Relaxed crystal structures

LiRh6B4 (P-6m2), relaxed in r2SCAN:
{"group": "P-6m2", "cell": {"a": 7.209, "c": 2.75}, "sites": [["B", "1a", 0, 0, 0], ["Rh", "3j", 0.534, 0.466, 0], ["Rh", "3k", 0.1305, 0.8695, 0.5], ["Li", "1c", "1/3", "2/3", 0], ["B", "3k", 0.7985, 0.2015, 0.5]]}

ScRh4Be6 (P-6m2), relaxed in r2SCAN:
{"group": "P-6m2", "cell": {"a": 7.11, "c": 2.944}, "sites": [["Sc", "1a", 0, 0, 0], ["Be", "3j", 0.5194, 0.4806, 0], ["Be", "3k", 0.1902, 0.8098, 0.5], ["Rh", "1c", "1/3", "2/3", 0], ["Rh", "3k", 0.8082, 0.1918, 0.5]]}

ScRh4Al6 (P-6m2), relaxed in r2SCAN:
{"group": "P-6m2", "cell": {"a": 7.29, "c": 3.724}, "sites": [["Sc", "1a", 0, 0, 0], ["Al", "3j", 0.5343, 0.4657, 0], ["Al", "3k", 0.194, 0.806, 0.5], ["Rh", "1c", "1/3", "2/3", 0], ["Rh", "3k", 0.8009, 0.1991, 0.5]]}

ZrRh6SiB3 (P-6m2), relaxed in r2SCAN:
{"group": "P-6m2", "cell": {"a": 6.708, "c": 3.464}, "sites": [["Zr", "1a", 0, 0, 0], ["Rh", "3j", 0.5383, 0.4617, 0], ["Rh", "3k", 0.1871, 0.8129, 0.5], ["Si", "1c", "1/3", "2/3", 0], ["B", "3k", 0.8033, 0.1967, 0.5]]}

LaRh4H6 (P-6m2), relaxed in r2SCAN:
{"group": "P-6m2", "cell": {"a": 5.584, "c": 4.089}, "sites": [["La", "1a", 0, 0, 0], ["H", "3j", 0.5158, 0.4842, 0], ["Rh", "3k", 0.5112, 0.4888, 0.5], ["Rh", "1c", "1/3", "2/3", 0], ["H", "3k", 0.1496, 0.8504, 0.5]]}

Li3Rh4H4 (P-6m2), relaxed in r2SCAN:
{"group": "P-6m2", "cell": {"a": 5.698, "c": 3.631}, "sites": [["Rh", "1a", 0, 0, 0], ["Rh", "3j", 0.5151, 0.4849, 0], ["Li", "3k", 0.1637, 0.8363, 0.5], ["H", "1c", "1/3", "2/3", 0], ["H", "3k", 0.5265, 0.4735, 0.5]]}

YbRh6P4 (P-6m2), relaxed in r2SCAN:
{"group": "P-6m2", "cell": {"a": 6.973, "c": 3.677}, "sites": [["Yb", "1a", 0, 0, 0], ["Rh", "3j", 0.5332, 0.4668, 0], ["Rh", "3k", 0.198, 0.802, 0.5], ["P", "1c", "1/3", "2/3", 0], ["P", "3k", 0.8124, 0.1876, 0.5]]}
